Relaxed structures: P21/m MoTe2(001) on Pm-3m HfRu(110)

4 cells of MoTe2(001) on 6 of HfRu(110), with [100] along [001]; the film is strained by +1.7% and −2.4% in the plane and +0.9% along its normal. The learned potential PET-MAD placed the film on the substrate, for up to three pairs of terminations. DFT then relaxed up to 6 Å on each side of the interface, with the rest of the substrate held and the rest of the film rigid, and the same atoms of each slab alone.

The interface (36 Hf, 16 Mo, 36 Ru and 32 Te atoms), relaxed in r2SCAN+rVV10:
120
Lattice="6.4389 0 0 0 13.6589 0 0 0 38.4" pbc="T T F"
Hf 0.005 2.275 6.806
Hf 3.225 2.275 6.806
Hf 0.005 6.828 6.806
Hf 3.225 6.828 6.806
Hf 0.005 11.381 6.806
Hf 3.225 11.381 6.806
Ru 1.615 4.545 7.029
Ru 4.835 4.545 7.029
Ru 1.615 9.098 7.029
Ru 4.835 9.098 7.029
Ru 1.615 13.651 7.029
Ru 4.835 13.651 7.029
Ru 1.61 2.274 9.146
Ru 4.83 2.274 9.146
Hf 0.004 4.551 9.098
Hf 3.223 4.551 9.098
Ru 1.61 6.827 9.146
Ru 4.83 6.827 9.146
Hf 0.004 9.104 9.098
Hf 3.223 9.104 9.098
Ru 1.61 11.38 9.146
Ru 4.83 11.38 9.146
Hf 0.004 13.657 9.098
Hf 3.223 13.657 9.098
Ru 1.61 0 11.432
Ru 4.829 0 11.432
Hf 0 2.276 11.432
Hf 3.219 2.276 11.432
Ru 1.61 4.553 11.432
Ru 4.829 4.553 11.432
Hf 0 6.829 11.432
Hf 3.219 6.829 11.432
Ru 1.61 9.106 11.432
Ru 4.829 9.106 11.432
Hf 0 11.382 11.432
Hf 3.219 11.382 11.432
Hf 3.224 0.003 13.696
Hf 6.437 0.008 13.703
Ru 1.611 2.275 13.697
Ru 4.831 2.279 13.701
Hf 0.001 4.553 13.704
Hf 3.222 4.553 13.708
Ru 1.61 6.831 13.696
Ru 4.83 6.827 13.702
Hf 3.223 9.103 13.697
Hf 6.436 9.097 13.703
Ru 1.61 11.383 13.694
Ru 4.831 11.382 13.681
Ru 1.613 0.017 16.006
Hf 0.013 2.294 16.008
Hf 3.218 2.266 15.991
Ru 1.604 4.553 15.99
Ru 4.837 4.551 15.99
Hf 0.01 6.811 16.01
Hf 3.219 6.834 15.99
Ru 1.611 9.087 16.002
Ru 4.828 9.116 15.983
Hf 0.013 11.383 15.968
Hf 3.218 11.387 15.964
Ru 4.829 13.651 15.982
Ru 4.838 2.3 18.101
Ru 4.836 6.801 18.1
Ru 1.601 11.382 18.091
Ru 4.838 11.382 18.105
Ru 1.603 2.289 18.212
Hf 3.228 4.55 18.249
Ru 1.602 6.816 18.214
Hf 0.044 0.006 18.317
Hf 0.041 9.099 18.315
Hf 3.189 9.151 18.297
Hf 3.187 13.615 18.327
Hf 6.426 4.555 18.438
Te 4.673 1.299 20.536
Te 4.667 7.923 20.522
Te 4.63 11.441 20.629
Te 4.44 4.615 20.812
Te 1.477 2.821 20.985
Te 1.473 6.395 20.987
Te 1.415 9.769 21.03
Te 1.402 13.146 21.054
Mo 3.879 9.633 22.47
Mo 3.883 13.249 22.471
Mo 6.294 1.199 22.649
Mo 3.89 2.691 22.611
Mo 6.37 4.611 22.576
Mo 3.893 6.538 22.601
Mo 6.298 8.038 22.625
Mo 6.304 11.46 22.642
Te 2.397 4.616 23.997
Te 2.364 11.446 24.008
Te 2.28 1.159 24.132
Te 2.275 8.075 24.118
Te 5.662 2.929 24.598
Te 5.667 6.313 24.583
Te 5.552 9.736 24.573
Te 5.544 13.157 24.587
Te 3.076 2.912 27.631
Te 3.076 6.327 27.631
Te 3.076 9.742 27.631
Te 3.076 13.156 27.631
Te 6.27 1.204 28.237
Te 6.27 4.618 28.237
Te 6.27 8.033 28.237
Te 6.27 11.448 28.237
Mo 3.77 1.202 29.59
Mo 3.77 4.617 29.59
Mo 3.77 8.032 29.59
Mo 3.77 11.446 29.59
Mo 1.447 2.906 29.782
Mo 1.447 6.321 29.782
Mo 1.447 9.736 29.782
Mo 1.447 13.15 29.782
Te 5.382 2.905 31.159
Te 5.382 6.319 31.159
Te 5.382 9.734 31.159
Te 5.382 13.149 31.159
Te 2.148 1.199 31.739
Te 2.148 4.614 31.739
Te 2.148 8.028 31.739
Te 2.148 11.443 31.739

The strained slab of P21/m MoTe2(001) alone (16 Mo and 32 Te atoms), relaxed in r2SCAN+rVV10:
48
Lattice="6.4389 0 0 0 13.6589 0 0 0 25.6" pbc="T T F"
Te 6.1 1.223 7.211
Te 6.099 4.638 7.213
Te 6.1 8.052 7.211
Te 6.099 11.468 7.213
Te 2.925 2.931 7.779
Te 2.925 6.345 7.782
Te 2.926 9.76 7.779
Te 2.925 13.175 7.782
Mo 5.426 2.929 9.166
Mo 5.427 6.346 9.167
Mo 5.426 9.758 9.167
Mo 5.427 13.176 9.166
Mo 1.33 1.226 9.349
Mo 1.329 4.634 9.35
Mo 1.329 8.056 9.349
Mo 1.329 11.463 9.349
Te 3.834 1.222 10.72
Te 3.835 4.637 10.719
Te 3.834 8.052 10.72
Te 3.834 11.466 10.718
Te 0.638 2.93 11.308
Te 0.641 6.344 11.305
Te 0.638 9.759 11.308
Te 0.64 13.174 11.304
Te 3.208 2.934 14.228
Te 3.208 6.349 14.228
Te 3.208 9.763 14.228
Te 3.208 13.178 14.228
Te 6.402 1.226 14.834
Te 6.402 4.64 14.834
Te 6.402 8.055 14.834
Te 6.402 11.47 14.834
Mo 3.902 1.224 16.188
Mo 3.902 4.639 16.188
Mo 3.902 8.054 16.188
Mo 3.902 11.468 16.188
Mo 1.579 2.928 16.379
Mo 1.579 6.343 16.379
Mo 1.579 9.758 16.379
Mo 1.579 13.172 16.379
Te 5.514 2.927 17.757
Te 5.514 6.341 17.757
Te 5.514 9.756 17.757
Te 5.514 13.171 17.757
Te 2.28 1.221 18.336
Te 2.28 4.636 18.336
Te 2.28 8.05 18.336
Te 2.28 11.465 18.336

The interface (36 Hf, 16 Mo, 36 Ru and 32 Te atoms), relaxed in r2SCAN+rVV10:
120
Lattice="6.4389 0 0 0 13.6589 0 0 0 38.4" pbc="T T F"
Hf 0.005 2.275 6.803
Hf 3.225 2.275 6.803
Hf 0.005 6.828 6.803
Hf 3.225 6.828 6.803
Hf 0.005 11.381 6.803
Hf 3.225 11.381 6.803
Ru 1.615 4.545 7.026
Ru 4.835 4.545 7.026
Ru 1.615 9.098 7.026
Ru 4.835 9.098 7.026
Ru 1.615 13.651 7.026
Ru 4.835 13.651 7.026
Ru 1.61 2.274 9.143
Ru 4.83 2.274 9.143
Hf 0.004 4.551 9.095
Hf 3.223 4.551 9.095
Ru 1.61 6.827 9.143
Ru 4.83 6.827 9.143
Hf 0.004 9.104 9.095
Hf 3.223 9.104 9.095
Ru 1.61 11.38 9.143
Ru 4.83 11.38 9.143
Hf 0.004 13.657 9.095
Hf 3.223 13.657 9.095
Ru 1.61 0 11.429
Ru 4.829 0 11.429
Hf 0 2.276 11.429
Hf 3.219 2.276 11.429
Ru 1.61 4.553 11.429
Ru 4.829 4.553 11.429
Hf 0 6.829 11.429
Hf 3.219 6.829 11.429
Ru 1.61 9.106 11.429
Ru 4.829 9.106 11.429
Hf 0 11.382 11.429
Hf 3.219 11.382 11.429
Ru 1.606 2.277 13.678
Ru 4.827 2.278 13.69
Hf 0 4.564 13.701
Hf 3.214 4.559 13.694
Ru 1.606 6.833 13.697
Ru 4.827 6.829 13.694
Hf 3.215 9.106 13.705
Hf 6.436 9.106 13.702
Ru 1.607 11.381 13.698
Ru 4.827 11.384 13.691
Hf 0.001 13.65 13.699
Hf 3.215 13.656 13.694
Ru 1.607 0.011 15.978
Hf 3.218 2.284 15.957
Hf 6.422 2.28 15.963
Ru 1.607 4.549 15.98
Ru 4.822 4.571 16
Hf 3.218 6.823 15.989
Hf 6.423 6.847 16.006
Ru 1.599 9.107 15.986
Ru 4.832 9.109 15.985
Hf 3.218 11.388 15.985
Hf 6.425 11.366 16.005
Ru 4.825 13.642 15.993
Ru 1.596 2.278 18.1
Ru 4.832 2.28 18.085
Ru 1.598 6.864 18.097
Ru 1.599 11.353 18.096
Ru 4.832 6.838 18.202
Hf 3.203 9.107 18.25
Ru 4.833 11.379 18.205
Hf 3.243 0.051 18.289
Hf 3.246 4.512 18.322
Hf 6.386 4.557 18.322
Hf 6.392 13.656 18.311
Hf 0.01 9.111 18.433
Te 1.752 5.863 20.53
Te 1.763 12.483 20.515
Te 1.795 2.343 20.624
Te 1.99 9.177 20.813
Te 5.012 0.67 21.021
Te 4.955 7.384 20.985
Te 4.954 10.959 20.974
Te 5.024 4.053 21.054
Mo 2.547 0.536 22.462
Mo 2.549 4.153 22.463
Mo 0.12 2.345 22.634
Mo 0.133 5.766 22.643
Mo 2.537 7.253 22.608
Mo 0.053 9.177 22.565
Mo 2.54 11.104 22.596
Mo 0.125 12.608 22.612
Te 4.066 2.345 24.004
Te 4.032 9.181 23.993
Te 4.152 5.721 24.127
Te 4.157 12.638 24.111
Te 0.879 0.635 24.567
Te 0.885 4.055 24.575
Te 0.766 7.494 24.591
Te 0.762 10.88 24.572
Te 3.349 0.65 27.623
Te 3.349 4.065 27.623
Te 3.349 7.48 27.623
Te 3.349 10.895 27.623
Te 0.144 2.352 28.236
Te 0.144 5.767 28.236
Te 0.144 9.182 28.236
Te 0.144 12.597 28.236
Mo 2.652 2.355 29.581
Mo 2.652 5.77 29.581
Mo 2.652 9.185 29.581
Mo 2.652 12.599 29.581
Mo 4.974 0.646 29.781
Mo 4.974 4.061 29.781
Mo 4.974 7.476 29.781
Mo 4.974 10.89 29.781
Te 1.038 0.645 31.152
Te 1.038 4.06 31.152
Te 1.038 7.475 31.152
Te 1.038 10.889 31.152
Te 4.269 2.355 31.737
Te 4.269 5.769 31.737
Te 4.269 9.184 31.737
Te 4.269 12.599 31.737

The strained slab of P21/m MoTe2(001) alone (16 Mo and 32 Te atoms), relaxed in r2SCAN+rVV10:
48
Lattice="6.4389 0 0 0 13.6589 0 0 0 25.6" pbc="T T F"
Te 1.609 2.368 7.17
Te 1.609 5.783 7.17
Te 1.609 9.197 7.17
Te 1.609 12.612 7.17
Te 4.774 0.66 7.74
Te 4.774 4.075 7.739
Te 4.774 7.49 7.74
Te 4.774 10.905 7.739
Mo 2.282 0.661 9.131
Mo 2.282 4.075 9.131
Mo 2.281 7.49 9.131
Mo 2.282 10.905 9.131
Mo 6.382 2.369 9.301
Mo 6.382 5.781 9.301
Mo 6.382 9.199 9.301
Mo 6.382 12.611 9.301
Te 3.891 2.368 10.679
Te 3.891 5.783 10.679
Te 3.891 9.198 10.679
Te 3.891 12.612 10.679
Te 0.608 0.661 11.265
Te 0.609 4.075 11.266
Te 0.608 7.49 11.265
Te 0.609 10.905 11.266
Te 3.256 0.664 14.221
Te 3.256 4.079 14.221
Te 3.256 7.494 14.221
Te 3.256 10.909 14.221
Te 0.05 2.366 14.834
Te 0.05 5.781 14.834
Te 0.05 9.196 14.834
Te 0.05 12.611 14.834
Mo 2.558 2.369 16.179
Mo 2.558 5.784 16.179
Mo 2.558 9.199 16.179
Mo 2.558 12.613 16.179
Mo 4.88 0.66 16.379
Mo 4.88 4.075 16.379
Mo 4.88 7.49 16.379
Mo 4.88 10.904 16.379
Te 0.944 0.659 17.75
Te 0.944 4.074 17.75
Te 0.944 7.489 17.75
Te 0.944 10.903 17.75
Te 4.175 2.369 18.335
Te 4.175 5.784 18.335
Te 4.175 9.198 18.335
Te 4.175 12.613 18.335
